Relaxed structures from a DFT study of interstitial O at the Σ3 (112)[1-10] symmetric tilt grain boundary in L12 Al3Sc

They can include metastable forms and reference structures, such as a clean host or a free molecule. Learned potentials proposed many of the starting structures, and made any amorphous part.

A slab (Al180OSc60, net moment 0.8 μB), relaxed in r2SCAN with the first 40 atoms held:
241
Lattice="11.5587 7.0782 0 -11.5587 7.0782 0 0 0 37.88" pbc="T T F"
Sc -2.837 4.815 17.928
Sc 2.929 4.818 17.918
Sc -2.837 11.892 17.928
Sc 2.929 11.896 17.918
Al -5.735 4.847 17.97
Al 0.047 4.75 18.023
Al 5.824 4.847 17.97
Al 0.047 11.828 18.023
Al -9.948 7.14 18.99
Al -1.516 7.138 18.99
Al 1.611 7.14 18.99
Al 10.043 7.139 18.99
Al -7.164 7.185 18.992
Al -4.304 7.18 18.992
Al 4.395 7.185 18.992
Al 7.255 7.18 18.992
Sc 0.047 2.251 20.009
Sc 0.047 9.329 20.009
Al -7.126 4.617 20.231
Al -4.346 4.615 20.234
Al 4.433 4.617 20.231
Al 7.213 4.615 20.234
Al -1.445 4.704 20.295
Al 1.534 4.707 20.292
Al -1.445 11.782 20.295
Al 1.534 11.785 20.292
Sc -2.911 2.212 20.728
Sc 2.998 2.212 20.741
Al -5.736 9.197 20.747
Al 5.823 9.198 20.747
Sc -2.911 9.29 20.728
Sc 2.998 9.29 20.741
Al -7.139 6.947 21.748
Al 4.42 6.946 21.748
Al -10.132 7.026 21.709
Al -1.352 7.026 21.714
Al 1.427 7.026 21.709
Al 10.207 7.026 21.714
Al -4.331 6.947 21.751
Al 7.228 6.947 21.751
Al -2.562 7.115 6.484
Al 8.997 7.114 6.484
Al 0.108 0.628 6.584
Al 0.108 7.707 6.584
Al -5.499 7.111 6.7
Al 6.059 7.112 6.7
Al 1.718 2.563 7.125
Al 1.718 9.642 7.125
Al -1.657 2.513 7.183
Al -7.132 9.4 7.236
Al 4.426 9.4 7.236
Al -1.657 9.591 7.183
Al -4.277 9.435 7.282
Al 7.282 9.435 7.282
Sc -0.049 4.975 7.475
Sc -0.049 12.054 7.475
Al -5.76 4.74 7.983
Al 5.799 4.74 7.982
Sc 3.022 4.819 8.019
Sc 3.022 11.897 8.019
Sc -2.983 4.816 8.106
Sc -2.984 11.894 8.107
Al -10.013 7.201 8.794
Al 1.546 7.201 8.794
Al -7.166 7.205 8.937
Al -1.416 7.203 8.917
Al 4.392 7.205 8.937
Al 10.143 7.204 8.917
Al -4.237 7.224 9.043
Al 7.322 7.224 9.043
Sc 0.057 2.498 9.683
Al 2.95 2.455 9.707
Al 2.95 9.534 9.707
Sc 0.057 9.576 9.683
Al -2.844 2.459 9.78
Sc -5.725 9.545 9.846
Al -2.845 9.537 9.78
Sc 5.834 9.545 9.846
Al -1.358 4.869 10.49
Al 1.458 4.877 10.46
Al -1.358 11.947 10.491
Al 1.458 11.955 10.46
Al -7.194 4.842 10.57
Al -4.292 4.839 10.613
Al 4.364 4.842 10.57
Al 7.266 4.839 10.614
Al 0.062 0.139 11.38
Sc -8.629 7.207 11.43
Al 0.062 7.217 11.38
Sc 2.93 7.207 11.429
Al -5.74 7.195 11.454
Sc -2.832 7.193 11.476
Al 5.819 7.195 11.454
Sc 8.727 7.193 11.476
Al 1.485 2.496 12.232
Al 1.485 9.574 12.232
Al -1.378 2.487 12.254
Al -7.184 9.548 12.297
Al -4.283 9.548 12.312
Al 4.374 9.548 12.297
Al 7.276 9.548 12.312
Al -1.378 9.565 12.254
Sc -5.737 4.84 13.09
Al -2.827 4.825 13.088
Al 2.92 4.835 13.066
Sc 5.822 4.84 13.09
Sc 0.05 4.855 13.052
Al -2.827 11.904 13.089
Sc 0.05 11.933 13.053
Al 2.92 11.913 13.066
Al -10.071 7.218 13.93
Al -7.194 7.213 13.938
Al -1.385 7.216 13.943
Al 1.487 7.217 13.93
Al 4.364 7.213 13.937
Al 10.174 7.216 13.943
Al -4.278 7.213 13.951
Al 7.28 7.213 13.951
Sc -2.842 2.479 14.847
Al 0.047 2.481 14.799
Sc 2.936 2.484 14.834
Al -5.735 9.572 14.82
Sc -2.842 9.557 14.847
Al 0.047 9.559 14.798
Sc 2.936 9.562 14.835
Al 5.823 9.572 14.821
Al -7.186 4.87 15.548
Al 1.477 4.853 15.547
Al 4.373 4.87 15.548
Al 1.477 11.931 15.547
Al -1.383 4.849 15.555
Al -4.281 4.866 15.556
Al 7.277 4.866 15.556
Al -1.383 11.927 15.555
Sc -5.735 7.219 16.416
Sc 5.824 7.219 16.415
Sc 0.047 0.117 16.476
Al -8.611 7.219 16.455
Al -2.857 7.215 16.465
Sc 0.046 7.196 16.476
Al 2.947 7.218 16.454
Al 8.702 7.215 16.465
Al -1.448 2.395 17.455
Al 1.544 2.396 17.451
Al -1.449 9.473 17.455
Al 1.544 9.474 17.451
Al -7.156 9.507 17.561
Al -4.309 9.503 17.575
Al 4.403 9.506 17.56
Al 7.25 9.503 17.575
Al -2.857 4.575 22.625
Al 2.942 4.574 22.621
Al -2.856 11.657 22.628
Al 2.944 11.653 22.619
Sc -5.737 4.562 22.655
Sc 0.043 4.614 22.652
Sc 5.82 4.563 22.659
Sc 0.044 11.693 22.652
Al -1.384 2.219 23.295
Al 1.463 2.219 23.292
Al -4.29 9.279 23.347
Al -1.384 9.299 23.287
Al 1.466 9.297 23.287
Al -7.178 9.28 23.352
Al 4.388 9.278 23.352
Al 7.272 9.278 23.353
Sc -8.63 6.974 24.236
Al -5.729 6.965 24.231
Al 0.035 6.982 24.221
Sc 2.93 6.973 24.236
Al 5.832 6.963 24.235
Al 0.038 14.059 24.224
Sc -2.843 6.97 24.264
Sc 8.718 6.97 24.276
Al -7.173 4.61 25.102
Al -4.288 4.607 25.098
Al -1.401 4.608 25.09
Al 1.483 4.611 25.1
Al 4.374 4.61 25.105
Al 7.267 4.609 25.113
Al -1.401 11.689 25.098
Al 1.49 11.693 25.091
Sc 0.037 9.328 25.846
Al -2.842 2.233 25.906
Sc 0.029 2.242 25.873
Al 2.927 2.245 25.912
Sc -5.732 9.318 25.867
Al -2.844 9.314 25.898
Al 2.937 9.32 25.907
Sc 5.843 9.317 25.881
Al -10.102 6.969 26.729
Al -7.142 6.969 26.731
Al 1.441 6.97 26.725
Al 4.415 6.965 26.727
Al 10.156 6.948 26.818
Al -4.29 6.961 26.796
Al -1.403 6.963 26.796
Al 7.272 6.954 26.813
Sc -2.845 4.562 27.542
Al -5.713 4.595 27.644
Sc 2.923 4.63 27.601
Al 5.825 4.592 27.631
Sc -2.835 11.626 27.588
Al 0.05 11.656 27.634
Sc 2.942 11.705 27.577
Al 0.026 4.596 27.651
Al 1.449 2.273 28.442
Al -4.327 9.299 28.426
Al -1.38 9.28 28.397
Al -7.151 9.358 28.439
Al 1.462 9.361 28.404
Al 4.419 9.361 28.425
Al -1.382 2.235 28.465
Al 7.252 9.309 28.462
Al -8.618 7.093 29.009
Al 2.919 7.123 28.984
Al -2.845 6.847 29.347
Al 8.699 6.854 29.386
Sc -5.764 6.971 29.366
Sc 0.087 6.986 29.395
Sc 5.755 6.975 29.363
Sc 0.096 14.036 29.367
Al 7.19 4.554 30.081
Al 1.473 11.616 30.145
Al -7.063 4.514 30.163
Al 1.359 4.497 30.173
Al 4.449 4.502 30.181
Al -4.263 4.561 30.182
Al -1.423 4.555 30.187
Al -1.369 11.729 30.211
Sc -2.845 2.136 30.925
Sc 2.916 2.116 30.929
Al 0.004 2.346 30.926
Sc 2.946 9.205 30.907
Sc -2.852 9.273 30.889
Al -5.739 9.437 30.934
Al 5.858 9.443 30.922
Al 0.111 9.429 30.977
Al 2.878 6.248 31.402
Al -8.541 6.269 31.453
O -1.338 10.432 31.511

A slab (Al180OSc60, net moment 0.8 μB), relaxed in r2SCAN with the first 40 atoms held:
241
Lattice="11.5587 7.0782 0 -11.5587 7.0782 0 0 0 37.88" pbc="T T F"
Sc -2.837 4.815 17.928
Sc 2.929 4.818 17.918
Sc -2.837 11.892 17.928
Sc 2.929 11.896 17.918
Al -5.735 4.847 17.97
Al 0.047 4.75 18.023
Al 5.824 4.847 17.97
Al 0.047 11.828 18.023
Al -9.948 7.14 18.99
Al -1.516 7.138 18.99
Al 1.611 7.14 18.99
Al 10.043 7.139 18.99
Al -7.164 7.185 18.992
Al -4.304 7.18 18.992
Al 4.395 7.185 18.992
Al 7.255 7.18 18.992
Sc 0.047 2.251 20.009
Sc 0.047 9.329 20.009
Al -7.126 4.617 20.231
Al -4.346 4.615 20.234
Al 4.433 4.617 20.231
Al 7.213 4.615 20.234
Al -1.445 4.704 20.295
Al 1.534 4.707 20.292
Al -1.445 11.782 20.295
Al 1.534 11.785 20.292
Sc -2.911 2.212 20.728
Sc 2.998 2.212 20.741
Al -5.736 9.197 20.747
Al 5.823 9.198 20.747
Sc -2.911 9.29 20.728
Sc 2.998 9.29 20.741
Al -7.139 6.947 21.748
Al 4.42 6.946 21.748
Al -10.132 7.026 21.709
Al -1.352 7.026 21.714
Al 1.427 7.026 21.709
Al 10.207 7.026 21.714
Al -4.331 6.947 21.751
Al 7.228 6.947 21.751
Al -2.56 7.114 6.483
Al 8.999 7.114 6.483
Al 0.108 0.63 6.585
Al 0.108 7.708 6.585
Al -5.493 7.107 6.699
Al 6.065 7.107 6.699
Al 1.719 2.564 7.124
Al 1.718 9.644 7.123
Al -1.658 2.513 7.181
Al -7.131 9.4 7.236
Al 4.427 9.4 7.236
Al -1.658 9.592 7.181
Al -4.277 9.435 7.282
Al 7.281 9.435 7.282
Sc -0.049 4.976 7.474
Sc -0.049 12.055 7.475
Al -5.76 4.738 7.983
Al 5.798 4.739 7.982
Sc 3.022 4.819 8.019
Sc 3.022 11.897 8.019
Sc -2.984 4.816 8.106
Sc -2.984 11.895 8.106
Al -10.012 7.201 8.794
Al 1.547 7.201 8.794
Al -7.165 7.205 8.935
Al -1.416 7.204 8.917
Al 4.394 7.205 8.936
Al 10.142 7.204 8.917
Al -4.237 7.225 9.043
Al 7.322 7.225 9.043
Sc 0.058 2.498 9.682
Al 2.951 2.455 9.706
Al 2.951 9.534 9.706
Sc 0.057 9.576 9.682
Al -2.844 2.459 9.78
Sc -5.725 9.546 9.846
Al -2.844 9.538 9.78
Sc 5.834 9.545 9.846
Al -1.358 4.869 10.49
Al 1.458 4.877 10.46
Al -1.358 11.947 10.49
Al 1.458 11.955 10.46
Al -7.194 4.842 10.57
Al -4.292 4.839 10.613
Al 4.365 4.842 10.57
Al 7.267 4.839 10.613
Al 0.062 0.139 11.379
Sc -8.629 7.206 11.429
Al 0.062 7.217 11.379
Sc 2.93 7.207 11.429
Al -5.74 7.195 11.454
Sc -2.831 7.193 11.476
Al 5.819 7.195 11.454
Sc 8.727 7.193 11.476
Al 1.485 2.496 12.231
Al 1.485 9.574 12.231
Al -1.377 2.487 12.253
Al -7.184 9.548 12.297
Al -4.282 9.547 12.312
Al 4.375 9.548 12.297
Al 7.276 9.547 12.312
Al -1.378 9.565 12.253
Sc -5.737 4.84 13.09
Al -2.827 4.825 13.088
Al 2.92 4.835 13.066
Sc 5.822 4.84 13.09
Sc 0.05 4.854 13.052
Al -2.826 11.903 13.088
Sc 0.051 11.932 13.052
Al 2.92 11.913 13.066
Al -10.071 7.217 13.929
Al -7.194 7.213 13.937
Al -1.385 7.215 13.943
Al 1.487 7.217 13.929
Al 4.365 7.213 13.937
Al 10.174 7.215 13.943
Al -4.278 7.213 13.951
Al 7.281 7.212 13.951
Sc -2.842 2.478 14.847
Al 0.047 2.48 14.798
Sc 2.936 2.484 14.834
Al -5.735 9.572 14.82
Sc -2.842 9.557 14.847
Al 0.047 9.559 14.798
Sc 2.936 9.562 14.834
Al 5.824 9.572 14.82
Al -7.185 4.869 15.548
Al 1.477 4.852 15.547
Al 4.373 4.869 15.547
Al 1.477 11.931 15.547
Al -1.383 4.849 15.555
Al -4.281 4.866 15.556
Al 7.277 4.866 15.556
Al -1.383 11.927 15.555
Sc -5.735 7.218 16.416
Sc 5.824 7.218 16.414
Sc 0.047 0.117 16.475
Al -8.611 7.218 16.454
Al -2.857 7.215 16.464
Sc 0.047 7.195 16.475
Al 2.948 7.219 16.455
Al 8.702 7.215 16.464
Al -1.448 2.395 17.454
Al 1.544 2.396 17.451
Al -1.449 9.473 17.454
Al 1.544 9.474 17.451
Al -7.156 9.506 17.56
Al -4.309 9.503 17.574
Al 4.403 9.506 17.561
Al 7.25 9.504 17.573
Al -2.855 4.576 22.624
Al 2.944 4.57 22.625
Al -2.858 11.655 22.624
Sc 0.044 11.693 22.647
Al 2.944 11.655 22.622
Sc -5.738 4.562 22.651
Sc 0.047 4.616 22.656
Sc 5.818 4.564 22.66
Al -1.379 2.221 23.288
Al 1.467 2.22 23.295
Al -1.38 9.299 23.287
Al 1.468 9.298 23.289
Al 7.267 9.278 23.348
Al -7.177 9.281 23.361
Al -4.293 9.28 23.351
Al 4.381 9.28 23.353
Al -5.732 6.967 24.235
Al 0.037 6.984 24.224
Sc 2.929 6.968 24.234
Al 5.827 6.966 24.234
Al 0.038 14.063 24.224
Sc -8.63 6.977 24.251
Sc -2.842 6.972 24.262
Sc 8.714 6.973 24.262
Al -7.176 4.609 25.098
Al -4.295 4.613 25.099
Al -1.399 4.61 25.09
Al 1.492 4.608 25.108
Al 4.379 4.606 25.118
Al 7.264 4.61 25.102
Al -1.397 11.692 25.087
Al 1.488 11.69 25.088
Al -2.841 2.238 25.894
Sc 0.04 2.248 25.866
Al 2.934 2.243 25.935
Sc -5.727 9.319 25.886
Al -2.842 9.315 25.894
Sc 0.039 9.329 25.855
Al 2.933 9.316 25.893
Sc 5.832 9.323 25.873
Al 1.449 6.967 26.732
Al 4.42 6.962 26.735
Al -10.094 6.972 26.752
Al -7.155 6.966 26.755
Al -4.29 6.963 26.792
Al -1.396 6.964 26.793
Al 7.266 6.962 26.799
Al 10.161 6.966 26.785
Sc -2.846 4.569 27.536
Sc -2.841 11.647 27.536
Al -5.723 4.591 27.649
Sc 2.933 4.618 27.616
Al 0.034 11.671 27.638
Sc 2.934 11.677 27.558
Al 0.034 4.583 27.658
Al 5.837 4.583 27.668
Al -1.383 2.239 28.444
Al -4.3 9.314 28.45
Al -1.374 9.311 28.442
Al 1.457 9.35 28.421
Al 7.249 9.31 28.445
Al 4.412 9.352 28.424
Al 1.472 2.253 28.491
Al -7.16 9.332 28.493
Al 2.935 7.114 28.981
Al -8.623 6.995 29.088
Al -2.83 6.858 29.323
Al 8.702 6.858 29.322
Sc -5.742 6.963 29.343
Sc 0.059 14.04 29.339
Sc 0.098 6.969 29.376
Sc 5.777 6.97 29.378
Al 1.354 4.48 30.195
Al 4.514 4.478 30.203
Al -7.145 4.572 30.193
Al -4.272 4.565 30.172
Al -1.429 4.554 30.172
Al 7.303 4.552 30.169
Al -1.414 11.643 30.172
Al 1.454 11.65 30.185
Sc -2.864 2.119 30.906
Al -0.035 2.334 30.906
Sc -2.815 9.197 30.907
Sc 2.938 9.207 30.908
Al -5.649 9.414 30.912
Al 0.04 9.467 30.895
Al 5.832 9.467 30.902
Sc 2.939 2.019 31.168
Al 2.93 6.215 31.384
Al -8.635 6.253 31.608
O -8.63 7.732 32.48

A slab (Al180OSc60, net moment 0.8 μB), relaxed in r2SCAN with the first 40 atoms held:
241
Lattice="11.5587 7.0782 0 -11.5587 7.0782 0 0 0 37.88" pbc="T T F"
Sc -2.837 4.815 17.928
Sc 2.929 4.818 17.918
Sc -2.837 11.892 17.928
Sc 2.929 11.896 17.918
Al -5.735 4.847 17.97
Al 0.047 4.75 18.023
Al 5.824 4.847 17.97
Al 0.047 11.828 18.023
Al -9.948 7.14 18.99
Al -1.516 7.138 18.99
Al 1.611 7.14 18.99
Al 10.043 7.139 18.99
Al -7.164 7.185 18.992
Al -4.304 7.18 18.992
Al 4.395 7.185 18.992
Al 7.255 7.18 18.992
Sc 0.047 2.251 20.009
Sc 0.047 9.329 20.009
Al -7.126 4.617 20.231
Al -4.346 4.615 20.234
Al 4.433 4.617 20.231
Al 7.213 4.615 20.234
Al -1.445 4.704 20.295
Al 1.534 4.707 20.292
Al -1.445 11.782 20.295
Al 1.534 11.785 20.292
Sc -2.911 2.212 20.728
Sc 2.998 2.212 20.741
Al -5.736 9.197 20.747
Al 5.823 9.198 20.747
Sc -2.911 9.29 20.728
Sc 2.998 9.29 20.741
Al -7.139 6.947 21.748
Al 4.42 6.946 21.748
Al -10.132 7.026 21.709
Al -1.352 7.026 21.714
Al 1.427 7.026 21.709
Al 10.207 7.026 21.714
Al -4.331 6.947 21.751
Al 7.228 6.947 21.751
Al -2.561 7.114 6.484
Al 9 7.113 6.482
Al 0.109 0.629 6.585
Al 0.108 7.707 6.585
Al -5.495 7.108 6.7
Al 6.066 7.107 6.699
Al 1.718 2.564 7.124
Al 1.717 9.642 7.125
Al -1.658 2.513 7.182
Al -7.132 9.399 7.237
Al 4.427 9.399 7.235
Al -1.658 9.591 7.182
Al -4.277 9.435 7.282
Al 7.282 9.434 7.282
Sc -0.049 4.975 7.474
Sc -0.049 12.054 7.475
Al -5.76 4.738 7.983
Al 5.798 4.738 7.983
Sc 3.022 4.819 8.02
Sc 3.022 11.897 8.019
Sc -2.984 4.816 8.106
Sc -2.984 11.894 8.106
Al -10.012 7.201 8.794
Al 1.546 7.201 8.794
Al -7.165 7.205 8.937
Al -1.416 7.203 8.917
Al 4.394 7.205 8.935
Al 10.142 7.204 8.917
Al -4.236 7.224 9.043
Al 7.322 7.224 9.044
Sc 0.058 2.497 9.683
Al 2.95 2.455 9.707
Al 2.95 9.534 9.706
Sc 0.057 9.576 9.682
Al -2.844 2.459 9.78
Sc -5.725 9.545 9.846
Al -2.844 9.537 9.78
Sc 5.834 9.545 9.846
Al -1.358 4.869 10.49
Al 1.458 4.877 10.461
Al -1.358 11.948 10.49
Al 1.458 11.955 10.46
Al -7.194 4.842 10.57
Al -4.292 4.839 10.614
Al 4.365 4.841 10.57
Al 7.267 4.839 10.614
Al 0.062 0.139 11.38
Sc -8.629 7.207 11.43
Al 0.062 7.217 11.379
Sc 2.93 7.207 11.429
Al -5.74 7.195 11.454
Sc -2.831 7.193 11.476
Al 5.819 7.195 11.454
Sc 8.727 7.192 11.476
Al 1.485 2.496 12.232
Al 1.485 9.574 12.231
Al -1.378 2.487 12.254
Al -7.184 9.548 12.297
Al -4.282 9.548 12.312
Al 4.375 9.548 12.297
Al 7.276 9.547 12.312
Al -1.378 9.565 12.253
Sc -5.737 4.84 13.09
Al -2.827 4.825 13.088
Al 2.92 4.835 13.066
Sc 5.822 4.84 13.09
Sc 0.05 4.854 13.053
Al -2.826 11.904 13.088
Sc 0.051 11.933 13.052
Al 2.92 11.913 13.066
Al -10.071 7.217 13.93
Al -7.194 7.213 13.937
Al -1.385 7.215 13.943
Al 1.488 7.217 13.929
Al 4.365 7.213 13.937
Al 10.174 7.215 13.943
Al -4.278 7.213 13.951
Al 7.28 7.213 13.951
Sc -2.842 2.479 14.847
Al 0.047 2.481 14.799
Sc 2.936 2.484 14.835
Al -5.735 9.572 14.82
Sc -2.842 9.557 14.847
Al 0.047 9.559 14.798
Sc 2.936 9.562 14.834
Al 5.824 9.572 14.82
Al -7.185 4.869 15.548
Al 1.477 4.853 15.547
Al 4.373 4.87 15.548
Al 1.477 11.931 15.547
Al -1.383 4.849 15.555
Al -4.281 4.866 15.556
Al 7.277 4.866 15.556
Al -1.383 11.927 15.555
Sc -5.735 7.218 16.415
Sc 5.824 7.219 16.416
Sc 0.047 0.117 16.476
Al -8.611 7.218 16.455
Al -2.857 7.215 16.464
Sc 0.047 7.196 16.475
Al 2.948 7.218 16.455
Al 8.702 7.215 16.465
Al -1.449 2.395 17.455
Al 1.544 2.396 17.451
Al -1.448 9.473 17.455
Al 1.544 9.474 17.451
Al -7.155 9.506 17.561
Al -4.309 9.503 17.573
Al 4.403 9.506 17.56
Al 7.25 9.504 17.575
Al -2.857 4.576 22.626
Al 2.943 4.574 22.624
Al -2.857 11.653 22.62
Al 2.944 11.651 22.624
Sc -5.74 4.562 22.656
Sc 0.046 4.615 22.652
Sc 5.819 4.562 22.654
Sc 0.047 11.692 22.65
Al -1.38 2.222 23.288
Al 1.469 2.22 23.293
Al -1.383 9.299 23.291
Al 1.464 9.298 23.292
Al 7.266 9.279 23.35
Al -7.174 9.282 23.357
Al -4.289 9.279 23.352
Al 4.38 9.281 23.357
Sc -8.625 6.974 24.241
Al -5.729 6.965 24.232
Al 0.035 6.984 24.222
Sc 2.924 6.975 24.241
Al 5.825 6.965 24.228
Al 0.04 14.061 24.218
Sc -2.844 6.967 24.267
Sc 8.716 6.969 24.255
Al -7.181 4.606 25.114
Al -4.294 4.606 25.102
Al -1.401 4.607 25.09
Al 1.491 4.608 25.104
Al 4.38 4.608 25.112
Al 7.266 4.607 25.09
Al -1.399 11.687 25.081
Al 1.489 11.689 25.103
Al -2.842 2.232 25.891
Sc 0.039 2.247 25.863
Al 2.937 2.242 25.916
Sc -5.717 9.32 25.886
Al -2.842 9.307 25.901
Sc 0.028 9.326 25.868
Al 2.928 9.322 25.916
Sc 5.831 9.318 25.88
Al -10.104 6.965 26.723
Al -7.135 6.956 26.734
Al 1.441 6.96 26.731
Al 4.412 6.961 26.726
Al -4.285 6.961 26.805
Al -1.405 6.963 26.799
Al 7.262 6.961 26.777
Al 10.167 6.964 26.774
Sc -2.844 4.561 27.542
Sc -2.843 11.655 27.52
Al -5.719 4.577 27.646
Al 0.029 4.577 27.639
Sc 2.944 4.62 27.626
Al 5.84 4.588 27.62
Al 0.029 11.667 27.613
Sc 2.921 11.699 27.629
Al -1.377 2.222 28.446
Al 1.45 2.268 28.443
Al 1.437 9.337 28.45
Al 4.416 9.346 28.443
Al 7.25 9.297 28.449
Al -7.13 9.338 28.453
Al -4.293 9.316 28.493
Al -1.393 9.318 28.488
Al -8.627 7.107 28.984
Al 2.935 7.104 28.985
Al -2.843 6.865 29.331
Sc 0.093 6.915 29.349
Sc 5.777 6.94 29.347
Al 8.715 6.88 29.25
Sc 0.095 14.018 29.346
Sc -5.78 6.916 29.354
Al -7.04 4.467 30.19
Al -4.249 4.529 30.19
Al -1.436 4.53 30.19
Al 1.355 4.469 30.186
Al 4.549 4.471 30.23
Al 7.276 4.589 30.19
Al 1.313 11.549 30.224
Al -1.404 11.667 30.192
Sc -2.841 2.098 30.902
Sc 2.911 2.087 30.928
Al 0.002 2.313 30.914
Sc 2.962 9.17 30.926
Al -5.75 9.325 30.89
Al 0.059 9.324 30.887
Al 5.869 9.387 30.919
Sc -2.842 9.272 31.025
O -2.844 11.248 31.261
Al -8.625 6.19 31.387
Al 2.927 6.196 31.393
